Relaxed point defects in YGe (Pnma)

Each is one defect in a periodic cell, named by the atoms that it adds and removes. Nearby atoms may have rearranged, and its site needn't be the most stable one. Unless it was free, the lattice is the bulk crystal's, which may come from another functional.

One Y vacancy (Ge24Y23), relaxed in PBEsol:
47
Lattice="-7.8793 0 5.7227 -15.7587 0 0 0 -11.7071 0" pbc="T T T"
Y -6.457 -10.732 0.659
Y -14.335 -6.816 0.684
Y -6.46 -6.824 0.682
Y -14.335 -2.94 0.684
Y -6.46 -2.932 0.682
Ge -12.189 -8.825 0.765
Ge -4.272 -8.782 0.808
Ge -12.136 -4.878 0.838
Ge -4.251 -4.878 0.822
Ge -4.272 -0.974 0.808
Ge -12.189 -0.931 0.765
Ge -16.089 -4.878 2.044
Ge -8.217 -4.878 2.034
Ge -16.015 -8.822 2.051
Ge -8.192 -8.788 2.052
Ge -8.192 -0.968 2.052
Ge -16.015 -0.934 2.051
Y -18.305 -10.732 2.205
Y -10.384 -10.732 2.179
Y -18.271 -6.854 2.189
Y -10.4 -6.85 2.182
Y -18.271 -2.902 2.189
Y -10.4 -2.906 2.182
Y -13.253 -8.794 3.503
Y -5.358 -4.878 3.545
Y -13.253 -0.962 3.503
Y -5.365 -8.8 3.565
Y -13.249 -4.878 3.554
Y -5.365 -0.956 3.565
Ge -15.459 -10.732 3.682
Ge -7.56 -10.732 3.652
Ge -15.45 -6.844 3.676
Ge -7.551 -6.85 3.695
Ge -15.45 -2.912 3.676
Ge -7.551 -2.906 3.695
Ge -19.371 -10.732 4.917
Ge -11.487 -10.732 4.899
Ge -19.366 -6.841 4.921
Ge -11.496 -6.842 4.9
Ge -19.366 -2.915 4.921
Ge -11.496 -2.914 4.9
Y -17.179 -8.797 5.048
Y -17.18 -4.878 5.047
Y -9.306 -4.878 5.039
Y -17.179 -0.959 5.048
Y -9.276 -8.799 5.064
Y -9.276 -0.957 5.064

One Ge vacancy (Ge23Y24), relaxed in PBEsol:
47
Lattice="-7.8793 0 5.7227 -15.7587 0 0 0 -11.7071 0" pbc="T T T"
Y -14.362 -10.732 0.702
Y -6.432 -10.732 0.727
Y -14.359 -6.849 0.691
Y -6.457 -6.838 0.679
Y -14.359 -2.907 0.691
Y -6.457 -2.918 0.679
Ge -12.142 -8.788 0.811
Ge -4.251 -8.774 0.828
Ge -12.152 -4.878 0.807
Ge -4.26 -4.878 0.812
Ge -12.142 -0.968 0.811
Ge -4.251 -0.982 0.828
Ge -16.09 -4.878 2.021
Ge -8.208 -4.878 2.046
Ge -16.061 -8.814 2.112
Ge -8.2 -8.781 2.05
Ge -8.2 -0.975 2.05
Ge -16.061 -0.942 2.112
Y -18.261 -10.732 2.173
Y -10.402 -10.732 2.178
Y -18.25 -6.839 2.172
Y -10.399 -6.836 2.175
Y -18.25 -2.917 2.172
Y -10.399 -2.92 2.175
Y -13.279 -8.762 3.547
Y -5.358 -8.782 3.548
Y -13.24 -4.878 3.533
Y -5.356 -4.878 3.537
Y -13.279 -0.994 3.547
Y -5.358 -0.974 3.548
Ge -7.547 -10.732 3.695
Ge -15.437 -6.816 3.662
Ge -7.554 -6.828 3.68
Ge -15.437 -2.94 3.662
Ge -7.554 -2.928 3.68
Ge -19.324 -10.732 4.892
Ge -11.541 -10.732 4.887
Ge -19.358 -6.833 4.907
Ge -11.504 -6.835 4.9
Ge -19.358 -2.923 4.907
Ge -11.504 -2.92 4.9
Y -17.141 -8.755 5.03
Y -17.175 -4.878 5.04
Y -9.312 -4.878 5.03
Y -17.141 -1.001 5.03
Y -9.306 -8.787 5.056
Y -9.306 -0.969 5.056
